Relaxed structures: GaAs0.3125Sb0.6875/In0.375Al0.5625Ga0.0625As on In0.25Al0.75As(001)

Each layer is strained to the substrate's lattice, and an alloy is one quasirandom cell.

Bulk GaAs0.3125Sb0.6875, strained in its (001) plane (5 As, 16 Ga and 11 Sb atoms), relaxed in r2SCAN+rVV10:
32
Lattice="8.1614 0 0 0 8.1614 0 0 0 12.275" pbc="T T T"
Ga 4.082 4.079 0.809
Ga 8.159 4.093 0.784
Ga 3.966 0.001 0.883
Ga 0.109 8.146 0.862
Sb 2.025 4.091 2.368
Sb 6.138 4.1 2.378
As 2.021 8.138 2.39
Sb 6.134 8.146 2.38
Ga 1.958 1.95 3.834
Ga 6.226 2.054 3.943
Ga 2.035 6.195 3.915
Ga 6.121 6.111 4.019
As 0.046 2.045 5.368
Sb 4.057 2.043 5.37
As 0.03 6.121 5.37
As 4.046 6.114 5.371
Ga 0.009 0.001 6.739
Ga 0.091 4.087 6.807
Ga 4.081 8.064 6.82
Ga 3.979 4.17 6.885
As 2.019 4.102 8.35
Sb 6.132 4.098 8.377
Sb 6.143 8.147 8.36
Sb 2.025 8.151 8.363
Ga 2.04 2.142 9.835
Ga 2.024 6.027 9.858
Ga 6.117 2.024 9.954
Ga 6.132 6.141 9.979
Sb 0.036 2.032 11.505
Sb 4.04 2.033 11.507
Sb 0.038 6.13 11.507
Sb 4.04 6.128 11.51

A superlattice of the two layers (14 Al, 33 As, 25 Ga, 9 In and 15 Sb atoms), relaxed in r2SCAN:
96
Lattice="8.1614 0 0 0 8.1614 0 0 0 36.028" pbc="T T T"
Ga 8.119 4.11 0.699
Ga 4.119 4.078 0.785
Ga 0.031 8.132 0.818
Ga 4.039 0 0.867
Sb 2.008 4.095 2.281
As 2.013 8.133 2.294
Sb 6.153 4.106 2.383
Sb 6.139 8.144 2.432
Ga 1.953 1.95 3.762
Ga 2.029 6.193 3.853
Ga 6.237 2.069 3.954
Ga 6.124 6.1 4.036
Sb 4.039 2.046 5.338
As 0.069 2.046 5.351
As 0.048 6.119 5.357
As 4.027 6.109 5.352
Ga 0.022 0.001 6.728
Ga 0.098 4.086 6.802
Ga 4.07 8.067 6.8
Ga 3.971 4.165 6.872
As 2.02 4.1 8.35
Sb 6.143 8.147 8.342
Sb 6.13 4.096 8.372
Sb 2.027 8.154 8.364
Ga 2.036 2.145 9.841
Ga 2.024 6.026 9.856
Ga 6.12 2.017 9.958
Ga 6.135 6.146 9.98
Sb 0.04 2.035 11.522
Sb 4.034 2.028 11.511
Sb 0.046 6.125 11.518
Sb 4.035 6.134 11.512
Ga 0.001 4.096 13.093
Ga 4.076 4.08 13.081
Ga 3.947 0.001 13.176
Ga 0.128 8.142 13.155
Sb 6.133 8.145 14.635
Sb 2.042 4.092 14.678
Sb 6.116 4.103 14.66
As 2.021 8.141 14.726
Ga 1.974 1.964 16.181
Ga 6.207 2.039 16.202
Ga 6.101 6.129 16.285
Ga 2.051 6.183 16.259
As 0 2.107 17.646
As 8.149 6.061 17.643
Sb 4.097 2.015 17.712
As 4.088 6.148 17.722
Al 8.134 4.091 19.11
Al 4.103 4.18 19.194
In 8.105 8.16 19.198
Al 4.126 8.063 19.254
As 2.018 4.105 20.466
As 6.136 4.099 20.633
As 2.13 8.141 20.613
As 6.019 8.142 20.81
In 2.079 2.087 22.117
Al 6.087 2.084 22.123
In 2.051 6.077 22.164
Al 6.108 6.075 22.157
As 8.068 2.046 23.558
As 8.06 6.113 23.608
As 4.18 2.156 23.673
As 4.181 6.005 23.681
In 4.11 0 25.173
In 8.135 0.011 25.192
Al 4.11 4.08 25.183
In 8.135 4.067 25.202
As 2.153 4.069 26.675
As 6.005 4.076 26.718
As 2.048 0.003 26.789
As 6.117 0.003 26.832
Al 2.079 2.072 28.141
Al 6.089 2.074 28.135
Ga 2.081 6.081 28.135
Al 6.092 6.086 28.126
As 8.15 2.164 29.462
As 8.147 6 29.466
As 4.101 2.048 29.584
As 4.108 6.112 29.588
In 8.118 0.001 30.94
Al 4.115 0.004 30.974
Al 4.118 4.076 31
Al 8.121 4.079 30.989
As 2.037 4.076 32.285
As 2.13 0.006 32.351
As 6.022 0.004 32.529
As 6.118 4.078 32.497
Al 6.103 2.03 33.942
In 2.052 2.058 33.925
In 2.072 6.105 33.905
Al 6.094 6.132 33.924
As 8.071 2.013 35.422
As 8.077 6.152 35.369
As 4.166 2.027 35.46
As 4.171 6.132 35.459
